Relaxed structures: amorphous SiO2/HfO2 with an oxide layer of 50% Ca and 50% Mo

Each slab has the added oxide between SiO2 below and HfO2 above. Learned potentials melted, quenched and relaxed it. DFT then relaxed only its middle, for up to 12 steps.

A slab (Ca4Hf24Mo4O112Si24), relaxed in r2SCAN:
168
Lattice="10.5 0 0 0 10.5 0 0 0 29" pbc="T T F"
O 1.223 1.496 5.042
O 0.797 4.043 5.035
O 8.543 4.627 5.011
O 10.306 6.548 5.032
O 3.434 2.932 5.326
O 5.775 4.204 5.271
O 0.224 9.252 5.37
Si 10.056 5 5.515
Si 1.808 2.898 5.651
Si 1.114 0.074 5.823
Si 7.151 4.893 5.835
O 6.842 6.506 5.867
O 2.092 7.518 5.863
Si 0.482 7.724 5.915
O 2.669 10.062 5.876
Si 4.738 3.371 6.229
O 4.549 8.046 6.173
Si 3.081 8.616 6.51
Si 5.918 7.465 6.804
O 5.706 2.26 6.999
O 10.038 4.964 7.146
O 0.391 0.531 7.191
O 1.788 3.089 7.288
O 7.397 4.171 7.281
O 6.677 8.809 7.285
O 8.363 1.619 7.376
O 4.088 4.281 7.425
O 0.072 7.45 7.49
Si 7.131 2.637 7.766
Si 9.507 0.617 7.998
O 5.611 6.534 8.096
O 2.691 8.867 8.076
O 8.942 9.605 8.103
Si 2.647 4.184 8.161
O 1.87 5.605 8.15
Si 0.286 5.98 8.171
Si 7.537 9.067 8.631
O 9.982 1.271 9.39
O 6.959 2.684 9.356
Si 3.472 9.038 9.511
O 4.492 10.283 9.48
O 10.034 6.252 9.551
Si 5.795 7.01 9.62
O 7.253 7.764 9.576
O 7.019 10.278 9.579
O 2.645 3.575 9.691
O 4.333 7.696 9.891
O 9.461 3.862 10.054
Si 9.766 2.342 10.547
Si 5.724 10.338 10.594
Si 9.726 5.287 10.788
O 2.502 9.286 10.805
Si 6.989 2.341 10.931
O 5.899 5.982 10.861
Si 2.205 2.89 11.108
O 5.833 1.304 11.277
O 2.82 1.394 11.301
O 0.631 2.579 11.346
O 8.482 1.869 11.412
O 8.424 5.675 11.647
O 0.556 5.434 11.676
O 5.579 9.235 11.697
Si 2.161 0.006 11.819
O 6.658 3.655 11.778
Si 6.896 5.219 11.931
O 0.509 10.466 11.853
O 2.559 3.915 12.314
Ca 4.92 7.479 12.724
Si 1.711 5.244 12.769
O 2.901 6.368 13.019
O 8.465 9.534 13.016
Mo 10.133 9.729 13.326
O 6.362 5.617 13.366
O 2.522 10.281 13.403
O 0.205 8.145 13.703
O 6.781 7.962 14.176
O 1.089 5.378 14.252
O 7.139 0.571 14.598
O 1.681 2.023 14.654
O 10.206 0.224 14.798
Si 2.794 0.703 14.771
O 4.266 1.161 14.914
O 4.538 6.802 15.026
Mo 2.84 6.221 15.058
Mo 7.181 9.414 15.108
Hf 6.628 5.991 15.379
Ca 5.988 2.288 15.524
O 8.508 5.588 15.518
O 9.472 2.543 15.585
Ca 10.251 6.939 15.636
O 5.644 4.421 15.948
O 2.001 7.488 15.853
Mo 0.437 1.766 15.977
O 2.742 4.764 16.012
O 2.006 0.067 16.067
O 8.602 8.925 16.147
O 5.837 9.273 16.25
O 0.903 2.982 17.265
Ca 8.98 4.33 17.414
O 0.048 0.69 17.612
O 7.033 3.008 17.622
O 6.888 6.043 17.599
O 0.44 5.727 17.717
O 0.313 8.573 17.786
O 7.285 0.235 17.924
O 3.824 3.25 17.856
O 3.752 8.549 17.866
O 3.834 0.541 17.963
O 3.837 5.786 17.994
Hf 2.099 9.655 18.044
Hf 5.504 4.396 18.07
Hf 2.183 4.531 18.103
Hf 9.11 9.744 18.078
Hf 5.384 9.778 18.206
O 9.115 2.877 19.247
O 8.789 8.162 19.192
Hf 7.308 1.852 19.294
Hf 0.267 7.006 19.285
Hf 0.299 1.873 19.414
Hf 3.807 1.927 19.403
Hf 7.295 6.807 19.419
Hf 3.8 7.148 19.395
O 5.723 8.19 19.39
O 1.974 3.026 19.583
O 5.584 2.97 19.649
O 2.001 8.176 19.56
O 1.918 0.407 19.703
O 9.161 0.368 19.808
O 2.009 5.699 19.817
O 9.03 5.717 19.797
O 5.547 0.467 19.86
O 5.59 5.627 19.858
O 0.282 1.576 21.484
O 3.788 1.573 21.478
O 7.293 1.573 21.479
O 0.291 6.828 21.492
O 3.798 6.828 21.484
O 7.292 6.826 21.488
O 0.289 4.302 21.682
O 3.792 4.299 21.669
O 7.291 4.298 21.678
O 0.287 9.548 21.684
O 3.788 9.547 21.677
O 7.292 9.545 21.68
Hf 2.038 0.165 21.967
Hf 5.54 0.161 21.961
Hf 9.038 0.165 21.968
Hf 2.042 5.418 21.968
Hf 5.542 5.417 21.966
Hf 9.039 5.418 21.974
Hf 0.288 2.83 23.068
Hf 3.79 2.83 23.06
Hf 7.289 2.825 23.065
Hf 0.289 8.081 23.078
Hf 3.791 8.079 23.071
Hf 7.29 8.078 23.074
O 2.038 1.538 23.435
O 5.541 1.534 23.43
O 9.036 1.535 23.441
O 2.048 6.786 23.443
O 5.541 6.783 23.444
O 9.039 6.785 23.45
O 2.043 3.978 23.49
O 5.537 3.976 23.491
O 9.037 3.977 23.498
O 2.039 9.229 23.498
O 5.539 9.227 23.494
O 9.037 9.229 23.502

A slab (Ca4Hf24Mo4O112Si24), relaxed in r2SCAN:
168
Lattice="10.5 0 0 0 10.5 0 0 0 30" pbc="T T F"
O 4.267 8.167 5.426
O 5.078 5.465 5.48
O 4.216 2.88 5.555
O 3.462 0.288 5.669
O 1.594 2.156 5.949
O 9.48 2.924 5.867
O 6.843 3.628 5.919
Si 5.203 6.975 6.106
O 1.657 8.867 6.065
Si 3.172 1.799 6.226
Si 5.261 3.991 6.18
O 6.788 7.422 6.208
Si 3.259 9.254 6.177
O 10.28 0.239 6.302
O 8.656 5.58 6.389
O 9.494 8.159 6.438
Si 0.085 1.847 6.498
Si 8.335 3.964 6.493
Si 0.212 9.227 6.789
Si 8.275 7.118 6.87
O 4.516 6.729 7.545
O 3.715 9.208 7.747
O 3.427 1.845 7.837
O 4.916 3.97 7.792
O 0.013 2.103 8.099
O 8.313 3.641 8.074
O 0.502 9.185 8.407
O 8.092 7.309 8.49
Si 3.869 7.798 8.545
Si 4.4 2.756 8.765
Si 9.313 2.744 8.967
O 2.362 7.375 8.973
O 8.338 1.403 9.236
O 5.733 1.923 9.16
O 10.388 6.757 9.274
Si 0.966 7.963 9.425
O 4.874 8.114 9.731
Si 8.883 6.961 9.818
Si 6.95 1.26 10.042
O 3.67 3.439 10.063
O 9.663 3.301 10.415
O 6.479 10.257 10.391
O 8.364 5.651 10.621
O 8.786 8.167 10.925
Si 5.454 9.062 10.882
O 1.163 8.045 11.042
O 2.474 5.657 11.228
Si 3.023 4.127 11.421
O 7.489 1.987 11.517
O 6.315 7.996 11.727
O 4.253 9.728 11.674
Si 8.988 2.699 11.768
O 1.725 3.266 11.879
Si 1.417 6.68 11.939
O 2.16 0.701 11.961
Si 8.973 5.516 12.138
O 0.033 5.827 12.107
Si 7.827 8.045 12.24
O 10.103 1.739 12.433
Si 1.305 1.902 12.643
O 4.144 4.17 12.585
O 8.661 4.011 12.706
Si 3.42 0.04 12.805
O 8.191 6.64 13.026
O 7.917 9.295 13.27
O 1.837 7.162 13.408
O 4.328 1.129 13.562
O 0.203 9.422 13.553
Ca 6.314 1.866 13.868
O 2.869 9.591 13.985
O 1.459 1.843 14.216
Si 4.406 4.608 14.156
O 4.661 6.214 14.27
O 5.593 8.542 14.369
O 5.75 3.847 14.619
Mo 1.243 8.554 14.602
Si 7.038 9.203 14.652
Ca 10.033 0.761 14.862
O 3.016 4.278 14.993
O 6.907 0.175 15.294
O 0.014 7.59 15.501
Ca 3.062 0.933 15.717
O 8.724 2.412 15.668
Ca 7.777 4.373 15.658
O 0.32 4.876 15.733
Mo 4.602 7.527 15.679
O 2.9 7.672 15.793
O 7.8 8.38 15.795
O 1.357 9.843 16.008
Mo 1.681 4.014 16.329
O 0.904 2.422 16.669
O 4.96 6.157 16.816
O 5.2 8.801 16.929
O 9.42 10.366 16.924
O 3.562 2.81 17.053
Hf 9.111 7.416 17.067
O 7.766 5.97 17.291
O 5.11 0.831 17.395
O 6.384 3.557 17.418
Hf 7.072 10.051 17.37
Hf 9.392 2.132 17.558
O 2.004 4.75 17.899
Hf 0.65 9.874 18.027
Mo 5.013 2.626 18.081
O 9.233 3.973 18.239
O 2.511 0.523 18.346
O 7.695 1.258 18.264
O 0.114 7.903 18.293
O 8.026 8.52 18.317
Hf 5.986 5.567 18.362
O 2.752 8.312 18.609
O 0.048 1.134 18.89
Hf 4.056 9.774 18.858
O 4.491 4.32 18.997
O 6.133 9.851 19.345
O 5.808 7.074 19.52
O 5.448 1.951 19.721
Hf 2.375 4.535 20.046
O 0.643 5.835 20.016
Hf 9.609 4.47 20.097
Hf 1.552 7.705 20.087
O 0.888 9.661 20.108
Hf 7.241 1.092 20.247
Hf 1.656 1.211 20.201
O 0.71 3.235 20.177
Hf 7.376 8.072 20.195
O 8.45 6.332 20.515
O 3.071 2.698 20.619
O 8.404 2.764 20.63
O 3.061 6.349 20.648
O 8.292 9.886 20.697
O 3.412 10.083 20.654
O 1.897 1.074 22.283
O 7.147 1.071 22.284
O 1.897 4.572 22.285
O 7.145 4.573 22.285
O 1.897 8.073 22.283
O 7.147 8.069 22.283
O 4.425 1.073 22.484
O 9.677 1.07 22.483
O 4.425 4.575 22.484
O 9.675 4.567 22.484
O 4.426 8.073 22.482
O 9.676 8.07 22.481
Hf 3.314 2.824 22.768
Hf 8.564 2.818 22.769
Hf 3.314 6.324 22.769
Hf 8.565 6.319 22.768
Hf 3.314 9.822 22.768
Hf 8.565 9.821 22.768
Hf 0.653 1.068 23.871
Hf 5.9 1.071 23.871
Hf 0.651 4.567 23.871
Hf 5.899 4.573 23.872
Hf 0.65 8.069 23.87
Hf 5.902 8.071 23.87
O 1.948 2.82 24.241
O 7.195 2.82 24.24
O 1.948 6.323 24.242
O 7.199 6.324 24.243
O 1.948 9.82 24.241
O 7.197 9.824 24.24
O 4.754 2.825 24.296
O 10.007 2.818 24.296
O 4.757 6.325 24.295
O 10.008 6.319 24.293
O 4.756 9.821 24.295
O 10.007 9.819 24.295

A slab (Ca4Hf24Mo4O112Si24), relaxed in r2SCAN:
168
Lattice="10.5 0 0 0 10.5 0 0 0 30" pbc="T T F"
O 6.141 0.869 5.343
O 5.346 5.989 5.521
O 4.824 8.987 5.463
O 8.602 1.873 5.629
O 6.362 3.542 5.569
O 3.577 0.885 5.963
Si 7.016 2.098 5.969
Si 4.957 0.007 6.071
O 0.947 1.643 6.103
O 10.083 3.88 6.092
Si 5.143 7.518 6.13
O 1.465 5.712 6.197
O 9.335 6.486 6.153
Si 9.977 2.309 6.438
Si 5.979 4.816 6.499
Si 10.425 5.354 6.649
O 6.708 7.78 6.611
Si 2.174 0.802 6.783
O 1.809 9.721 6.755
Si 7.979 6.825 7.029
O 3.753 7.246 6.994
O 7.331 5.355 7.218
Si 2.366 6.455 7.348
O 6.782 2.084 7.582
O 5.356 10.391 7.668
O 5.014 4.557 7.779
O 1.222 7.476 7.893
O 9.706 1.882 7.985
Si 1.21 9.049 8.103
O 10.347 5.186 8.264
O 8.545 7.534 8.349
Si 6.513 0.741 8.439
O 2.41 1.189 8.38
O 10.334 9.829 8.378
O 2.702 5.34 8.475
O 7.905 10.429 8.458
Si 9.359 0.531 8.819
Si 4.13 4.897 9.096
O 2.053 9.454 9.473
Si 9.901 4.911 9.786
O 4.787 6.218 9.822
Si 2.43 0.505 9.851
O 6.123 1.295 9.874
Si 8.354 7.278 9.925
O 8.401 5.599 10.041
O 4.244 3.7 10.127
O 9.904 3.369 10.238
O 9.391 0.913 10.402
O 7.018 7.956 10.46
O 3.785 0.483 10.715
O 1.382 1.42 10.717
Ca 6.492 3.595 10.668
O 9.592 7.899 10.808
O 0.297 5.691 10.859
Si 10.41 2.025 11.037
Si 5.288 0.836 11.223
Si 4.83 6.212 11.46
O 6.057 10.051 11.771
Si 10.346 6.905 11.858
Si 6.363 8.496 11.864
O 5.856 5.149 12.046
O 3.381 5.717 12.001
O 4.96 7.73 11.979
O 5.48 2.089 12.152
O 10.283 2.328 12.63
O 1.565 4.174 12.573
O 1.281 7.136 12.559
Ca 4.019 3.531 12.745
Si 2.072 5.747 12.896
O 9.377 6.591 13.109
O 7.332 8.159 13.072
Si 0.813 3.154 13.628
O 1.957 2.042 14.115
Si 8.231 7.275 14.08
O 2.305 5.577 14.45
O 7.398 5.959 14.598
O 7.357 0.038 14.663
O 5.134 4.023 14.696
O 4.562 6.733 14.831
O 0.286 3.985 14.89
O 3.28 9.89 14.98
Mo 2.031 0.533 15.33
Mo 5.722 5.549 15.274
O 8.732 8.188 15.283
O 0.556 10.158 15.342
Mo 1.092 5.537 15.999
O 1.599 7.262 16.145
Mo 7.255 9.742 16.146
O 6.173 8.343 16.166
Ca 3.93 8.188 16.599
O 10.011 5.759 16.809
Ca 10.284 8.339 16.905
O 2.3 0.96 17.004
O 5.77 5.508 17.041
O 6.13 0.339 17.077
O 2.184 4.843 17.144
O 8.687 9.954 17.396
O 3.916 7.033 18.719
O 0.641 9.677 18.734
O 3.954 9.707 18.657
O 7.626 4.362 18.835
O 0.516 1.701 18.903
O 4.022 1.753 18.936
O 7.648 6.923 18.862
O 0.539 6.991 18.894
Hf 5.631 0.534 19.018
O 7.578 1.428 19.001
O 0.553 4.466 19.021
O 4.104 4.534 19.023
Hf 2.292 0.451 19.141
Hf 9.416 0.451 19.072
Hf 5.912 5.522 19.13
Hf 2.327 5.546 19.247
Hf 9.335 5.542 19.185
O 6.002 9.351 20.113
Hf 4.052 8.283 20.26
O 9.167 9.358 20.305
Hf 7.59 2.945 20.401
Hf 7.571 8.099 20.446
Hf 0.593 8.298 20.368
Hf 0.551 3.024 20.453
Hf 4.092 3.075 20.46
O 2.34 9.417 20.577
O 2.32 4.147 20.732
O 5.905 4.123 20.652
O 9.278 4.128 20.695
O 2.284 1.614 20.849
O 2.332 6.898 20.83
O 5.774 6.863 20.788
O 5.777 1.604 20.854
O 9.35 1.587 20.872
O 9.333 6.832 20.863
O 0.563 2.751 22.529
O 4.057 2.753 22.527
O 7.565 2.75 22.526
O 0.562 8 22.524
O 4.057 8.003 22.524
O 7.565 8.001 22.522
O 0.566 0.224 22.719
O 4.065 0.228 22.718
O 7.566 0.226 22.72
O 0.568 5.473 22.72
O 4.065 5.477 22.719
O 7.567 5.475 22.714
Hf 2.315 1.345 23.012
Hf 5.816 1.343 23.01
Hf 9.317 1.342 23.012
Hf 2.315 6.594 23.011
Hf 5.817 6.592 23.006
Hf 9.318 6.592 23.007
Hf 0.566 4.007 24.113
Hf 4.065 4.01 24.111
Hf 7.567 4.009 24.107
Hf 0.565 9.256 24.109
Hf 4.064 9.259 24.108
Hf 7.566 9.255 24.107
O 2.314 2.717 24.484
O 5.814 2.718 24.478
O 9.316 2.715 24.482
O 2.318 5.16 24.54
O 5.818 5.158 24.534
O 9.315 5.158 24.536
O 2.313 7.967 24.48
O 5.815 7.966 24.474
O 9.315 7.964 24.477
O 2.316 10.409 24.538
O 5.815 10.407 24.537
O 9.316 10.405 24.539

A slab (Ca4Hf24Mo4O112Si24), relaxed in r2SCAN:
168
Lattice="10.5 0 0 0 10.5 0 0 0 30" pbc="T T F"
O 1.266 4.502 5.387
O 0.423 7.21 5.496
O 9.204 5.132 5.564
O 2.024 1.841 5.713
O 6.231 4.824 5.752
O 7.524 7.031 5.821
O 1.295 9.807 5.78
O 9.134 9.117 5.935
O 6.347 9.361 5.902
Si 0.225 5.643 5.952
O 3.734 3.728 6.096
Si 2.143 3.384 6.216
Si 7.704 5.474 6.159
Si 0.193 8.676 6.221
O 3.873 10.435 6.304
Si 2.305 0.413 6.446
Si 7.675 8.526 6.382
Si 4.957 4.532 6.781
Si 5.14 9.681 6.977
O 4.251 5.845 7.419
O 0.579 5.734 7.546
O 7.866 5.01 7.707
O 4.654 8.32 7.717
O 1.551 3.405 7.758
O 0.396 8.59 7.812
O 2.048 0.667 8.03
O 5.615 3.677 7.997
O 7.579 8.41 8.008
O 5.914 10.472 8.179
O 7.849 2.363 8.447
Si 7.139 3.821 8.527
Si 4.088 7.032 8.506
Si 1.022 4.642 8.67
O 2.556 7.418 8.857
Si 7.001 9.549 9.002
Si 1.189 8.236 9.16
O 8.257 10.495 9.387
Si 2.017 0.478 9.597
O 10.291 4.65 9.731
O 2.309 4.914 9.679
O 4.947 6.61 9.845
Si 8.048 1.514 9.878
O 1.141 9.662 9.908
O 7.265 4.252 10.055
O 0.234 7.283 10.056
O 3.456 0.177 10.249
O 1.449 1.8 10.34
O 6.334 8.979 10.344
O 9.36 2.122 10.596
Si 10.294 5.934 10.764
O 6.962 1.468 11.142
Si 2.416 4.913 11.301
O 8.784 6.076 11.312
Si 7.684 4.892 11.447
Si 5.066 6.394 11.456
Si 3.293 10.134 11.811
Si 1.773 2.141 11.899
O 2.723 3.462 11.913
O 0.999 5.573 11.852
O 3.594 5.856 11.902
O 2.701 8.684 11.868
Si 5.983 9.156 11.921
O 6.202 5.31 11.996
Si 9.384 2.465 12.175
O 5.494 7.669 12.329
O 4.824 10.196 12.324
O 8.379 3.772 12.413
O 2.462 0.858 12.576
O 0.413 2.669 12.62
O 7.214 9.815 12.721
Si 7.173 0.962 12.761
O 8.749 1.317 13.081
Ca 2.045 7.352 13.403
O 6.293 1.72 13.857
O 10.391 7.379 14.025
O 8.043 5.865 14.152
Ca 6.64 4.003 14.307
O 2.805 9.026 14.689
O 3.041 5.831 14.881
Mo 9.082 6.919 15.07
O 4.643 3.573 15.588
O 8.2 8.38 15.602
O 1.729 3.469 15.693
O 5.473 8.97 15.778
O 10.314 0.297 16.042
Mo 3.122 4.466 15.953
Ca 5.494 1.44 16.099
O 7.653 3.476 16.167
Mo 3.719 9.119 16.151
O 9.741 6.047 16.511
O 3.597 0.283 16.704
O 6.695 6.183 16.738
Ca 10.184 3.094 16.772
O 3.167 7.783 17.207
Hf 6.859 8.083 17.19
O 0.155 8.478 17.493
Mo 0.084 10.273 17.635
Hf 7.071 4.488 17.741
O 3.15 4.992 17.685
O 0.864 1.487 18.072
O 5.793 2.68 18.263
O 6.23 10.323 18.252
O 0.435 4.588 18.362
O 8.717 2.686 18.489
O 8.37 7.852 18.465
O 5.349 7.951 18.52
Hf 10.153 6.563 18.591
O 8.959 10.479 18.563
O 1.802 9.881 18.761
Hf 3.87 6.643 18.876
Hf 7.252 1.434 19.011
O 5.494 5.208 18.996
O 8.458 5.286 18.996
O 1.74 6.726 19.279
O 3.123 2.904 19.785
Hf 1.799 1.26 19.866
Hf 1.704 4.505 19.939
Hf 5.02 3.676 20.102
Hf 5.326 9.348 20.062
Hf 9.174 3.778 20.159
O 10.249 7.963 20.239
Hf 8.568 9.069 20.154
O 3.661 8.093 20.338
Hf 1.669 8.648 20.309
O 0.482 2.836 20.373
O 7.063 3.106 20.407
O 3.558 0.262 20.611
O 7.092 0.277 20.643
O 3.585 5.308 20.578
O 6.881 8.229 20.618
O 0.302 0.079 20.687
O 10.452 5.4 20.666
O 1.816 4.236 22.249
O 8.816 4.231 22.249
O 1.811 9.482 22.249
O 5.319 4.228 22.252
O 5.317 9.479 22.254
O 8.807 9.482 22.252
O 1.814 6.759 22.435
O 5.313 6.752 22.442
O 8.811 6.756 22.439
O 1.816 1.506 22.451
O 5.316 1.503 22.457
O 8.814 1.507 22.453
Hf 0.063 0.392 22.738
Hf 3.564 0.392 22.745
Hf 7.065 0.389 22.746
Hf 0.062 5.641 22.727
Hf 3.562 5.639 22.733
Hf 7.063 5.637 22.733
Hf 1.816 2.978 23.835
Hf 5.318 2.974 23.839
Hf 8.818 2.977 23.837
Hf 1.812 8.222 23.828
Hf 5.314 8.22 23.833
Hf 8.812 8.221 23.831
O 0.065 4.267 24.2
O 3.563 4.266 24.205
O 7.068 4.265 24.207
O 0.059 9.511 24.203
O 3.559 9.51 24.207
O 7.062 9.509 24.212
O 0.067 1.826 24.266
O 3.565 1.826 24.271
O 7.067 1.824 24.274
O 0.064 7.071 24.255
O 3.561 7.07 24.259
O 7.063 7.068 24.259

A slab (Ca4Hf24Mo4O112Si24), relaxed in r2SCAN:
168
Lattice="10.5 0 0 0 10.5 0 0 0 30" pbc="T T F"
O 4.432 2.27 5.311
O 1.666 3.479 5.428
O 6.175 0.134 5.596
O 7.003 2.709 5.729
O 9.395 3.806 5.655
Si 5.783 1.675 6.038
Si 3.135 2.977 6.044
O 8.606 9.774 5.98
O 7.207 5.324 6.271
O 6.801 7.912 6.253
O 0.163 8.031 6.303
Si 0.353 3.848 6.379
Si 7.929 3.869 6.382
Si 7.053 9.508 6.423
O 0.58 0.2 6.537
O 3.737 4.37 6.609
Si 10.016 9.482 6.72
O 2.503 6.864 6.756
O 2.725 1.775 7.05
O 0.433 5.36 6.996
Si 6.63 6.561 7.158
Si 0.928 6.899 7.209
Si 3.577 5.791 7.355
O 5.041 6.431 7.447
Si 1.262 1.297 7.539
O 0.365 2.667 7.526
O 5.627 1.62 7.673
O 8.175 3.65 7.968
O 6.676 9.743 7.996
O 9.646 9.429 8.288
O 7.392 6.573 8.603
Si 6.426 0.661 8.73
O 2.892 5.455 8.786
O 0.65 7.372 8.764
O 1.536 0.612 8.968
O 7.923 1.244 8.993
Si 7.987 2.845 9.33
Si 10.274 8.528 9.474
O 6.521 3.156 10.002
O 9.327 5.426 10.049
Si 8.187 6.573 10.016
O 5.741 0.216 10.12
O 3.771 3.673 10.248
O 9.308 2.951 10.298
Si 2.778 4.97 10.303
O 8.993 7.948 10.254
O 0.648 9.38 10.516
Si 1.513 0.282 10.552
O 1.226 4.495 10.674
Si 10.116 4.3 10.9
O 3.058 0.148 11.019
Si 5.18 3.314 10.952
O 5.085 8.322 11.072
O 3.364 6.151 11.233
O 7.177 6.347 11.227
Si 5.912 9.69 11.422
O 0.799 1.269 11.592
Ca 9.097 0.787 11.686
O 4.831 2.055 11.853
O 5.518 4.464 11.963
O 7.389 9.845 12.014
Si 4.113 7.389 12.062
Si 3.877 0.826 12.241
O 9.724 4.302 12.476
Si 6.37 5.705 12.459
O 5.028 10.284 12.717
O 3.006 8.141 12.878
O 7.972 2.349 13.018
O 5.272 6.716 13.045
O 0.256 9.754 13.101
O 2.884 1.238 13.435
Si 8.485 3.806 13.458
O 7.388 5.059 13.535
O 9.562 7.344 13.763
Mo 1.181 0.52 13.875
Ca 6.931 0.482 14.148
Ca 1.336 7.884 14.15
O 0.083 1.674 14.465
O 8.883 3.889 15.033
O 7.078 7.672 15.027
Mo 8.792 7.892 15.201
O 8.858 9.757 15.213
O 1.742 9.998 15.26
O 4.948 2.226 15.92
O 7.882 1.615 16.028
O 4.33 5.267 16.046
O 5.827 10.153 16.034
Ca 6.595 5.709 16.282
O 8.811 6.347 16.34
O 0.188 8.063 16.275
Si 8.546 3.059 16.36
O 3.157 7.77 16.52
O 1.501 5.475 16.575
Mo 4.972 0.857 16.931
Hf 9.081 0.275 17.023
Mo 3.142 6.043 17.029
O 9.945 2.739 17.111
O 3.321 0.28 17.183
Hf 1.836 9.305 17.315
O 7.495 3.788 17.389
Hf 10.38 6.457 17.593
O 0.37 -0.001 17.76
O 8.051 9.351 17.809
O 6.019 6.617 18.411
O 1.369 7.547 18.507
O 5.755 1.339 18.621
O 3.532 5.666 18.719
O 8.76 1.378 18.906
O 8.918 7.07 18.922
O 0.019 4.973 19.022
O 1.689 2.268 19.071
Hf 10.371 2.955 19.061
Hf 7.089 8.204 19.103
Hf 7.023 2.932 19.29
O 5.315 9.166 19.333
O 2.511 9.636 19.364
O 5.638 4.114 19.919
O 8.597 3.856 20.098
Hf 5.14 5.975 20.121
Hf 1.872 0.785 20.327
Hf 9.05 5.794 20.447
Hf 1.752 8.023 20.395
Hf 5.53 0.234 20.458
Hf 9.091 0.168 20.557
O 7.451 9.552 20.622
O 0.312 9.652 20.619
O 7.095 6.727 20.813
O 3.75 1.225 20.895
O 7.067 1.62 20.914
O 0.003 1.758 20.914
O 3.552 7.151 20.921
O 0.159 6.905 20.999
O 1.887 0.399 22.581
O 5.388 0.403 22.581
O 8.894 0.399 22.582
O 1.885 5.649 22.582
O 5.385 5.652 22.58
O 8.894 5.65 22.582
O 1.886 2.927 22.777
O 5.383 2.93 22.774
O 8.884 2.927 22.779
O 1.883 8.177 22.781
O 5.382 8.179 22.777
O 8.88 8.176 22.78
Hf 0.135 1.814 23.065
Hf 3.634 1.816 23.065
Hf 7.133 1.817 23.066
Hf 0.132 7.064 23.068
Hf 3.632 7.066 23.067
Hf 7.131 7.066 23.068
Hf 1.886 4.401 24.166
Hf 5.383 4.402 24.165
Hf 8.887 4.401 24.166
Hf 1.884 9.652 24.167
Hf 5.383 9.652 24.166
Hf 8.884 9.65 24.167
O 0.135 0.444 24.539
O 3.633 0.446 24.537
O 7.135 0.446 24.536
O 0.136 5.695 24.541
O 3.633 5.697 24.539
O 7.135 5.695 24.537
O 0.135 3.255 24.589
O 3.636 3.255 24.591
O 7.132 3.256 24.59
O 0.131 8.504 24.591
O 3.634 8.506 24.592
O 7.129 8.505 24.594
